Computed properties of Fr4Au4Se3S (Imm2)

This crystal was built from FrAuSe (Cmcm; itself a constructed crystal) by replacing 25% of the Se by S in an ordered pattern.

Structure relaxed by r2SCAN in our DFT code. Also run on that structure: the hybrid HSE06 (VASP). Relaxed separately: PBEsol (our DFT code) and r2SCAN+rVV10 (our DFT code).

Computing times, on virtual CPUs of a shared AMD EPYC server
Method | k-points | One run
r2SCAN (our DFT code) | 4×4×4 | 92 s on 2 CPUs
PBEsol (our DFT code) | 4×4×4 | 2.2 min on 1 CPU
r2SCAN+rVV10 (our DFT code) | 4×4×4 | 45 s on 2 CPUs
HSE06 (VASP) | 2×2×2 | not given
One run is the wall time to compute the 12-atom cell from scratch, at fixed geometry with those k-points, plus any analysis of its bands, orbitals and charges, which differs between methods.

The formation energy's elemental references include the S8 molecule.

data_Fr4Au4Se3S
_symmetry_space_group_name_H-M 'Imm2'
_symmetry_Int_Tables_number 44
_cell_length_a 7.36
_cell_length_b 14.105
_cell_length_c 8.775
_cell_angle_alpha 90
_cell_angle_beta 90
_cell_angle_gamma 90
loop_
_atom_site_label
_atom_site_fract_x
_atom_site_fract_y
_atom_site_fract_z
S1 0 0 0.1842
Se1 0 0.5 0.1891
Se2 0 0.2458 0.8129
Au1 0 0.3732 0.0005
Au2 0 0.1197 0.003
Fr1 0 0 0.6241
Fr2 0.5 0 0.1343
Fr3 0 0.2481 0.3678

Property | r2SCAN | HSE06 | PBEsol | r2SCAN+rVV10
Band gap (eV) | 1.95 | 2.48 | 1.49 | 1.92
Formation energy (eV/atom) | −0.859 | n/a | −0.675 | −0.832
Volume per atom (Å³) | 37.95 | n/a | 36.19 | 35.95
Harmonic-mean electron mass (m_e) | 0.363 | n/a | 0.330 | 0.333
Harmonic-mean hole mass (m_e) | 0.87 | n/a | 0.77 | 0.84
Mean electronic permittivity | 4.28 | n/a | 4.85 | n/a

In r2SCAN the gap is indirect; the valence edge is mainly Se p and Au d.

At 0 K, r2SCAN finds a vibration that is very soft or unstable.